Relaxed crystal structures

NdMg2P2 (P-3m1), relaxed in r2SCAN:
{"group": "P-3m1", "cell": {"a": 4.225, "c": 6.98}, "sites": [["Nd", "1a", 0, 0, 0], ["Mg", "2d", "1/3", "2/3", 0.3645], ["P", "2d", "1/3", "2/3", 0.7422]]}

MgAl2C2 (P-3m1), relaxed in PBEsol:
{"group": "P-3m1", "cell": {"a": 3.375, "c": 5.773}, "sites": [["Mg", "1a", 0, 0, 0], ["Al", "2d", "1/3", "2/3", 0.3499], ["C", "2d", "1/3", "2/3", 0.7307]]}

Mg2Ti2N (P-3m1), relaxed in r2SCAN:
{"group": "P-3m1", "cell": {"a": 3.074, "c": 9.753}, "sites": [["N", "1a", 0, 0, 0], ["Ti", "2d", "1/3", "2/3", 0.1114], ["Mg", "2d", "1/3", "2/3", 0.6345]]}

Mg2Mo2C (P-3m1), relaxed in r2SCAN:
{"group": "P-3m1", "cell": {"a": 3.071, "c": 9.718}, "sites": [["C", "1a", 0, 0, 0], ["Mo", "2d", "1/3", "2/3", 0.1176], ["Mg", "2d", "1/3", "2/3", 0.64]]}

Mg2Hf3 (P-3m1), relaxed in PBEsol:
{"group": "P-3m1", "cell": {"a": 3.142, "c": 12.805}, "sites": [["Hf", "1a", 0, 0, 0], ["Hf", "2d", "1/3", "2/3", 0.1932], ["Mg", "2d", "1/3", "2/3", 0.6026]]}

MgZn2N2 (P-3m1), relaxed in PBEsol:
{"group": "P-3m1", "cell": {"a": 3.306, "c": 5.709}, "sites": [["Mg", "1a", 0, 0, 0], ["Zn", "2d", "1/3", "2/3", 0.3484], ["N", "2d", "1/3", "2/3", 0.7657]]}

Mg2Hf2C (P-3m1), relaxed in r2SCAN:
{"group": "P-3m1", "cell": {"a": 3.275, "c": 10.297}, "sites": [["C", "1a", 0, 0, 0], ["Hf", "2d", "1/3", "2/3", 0.1199], ["Mg", "2d", "1/3", "2/3", 0.626]]}
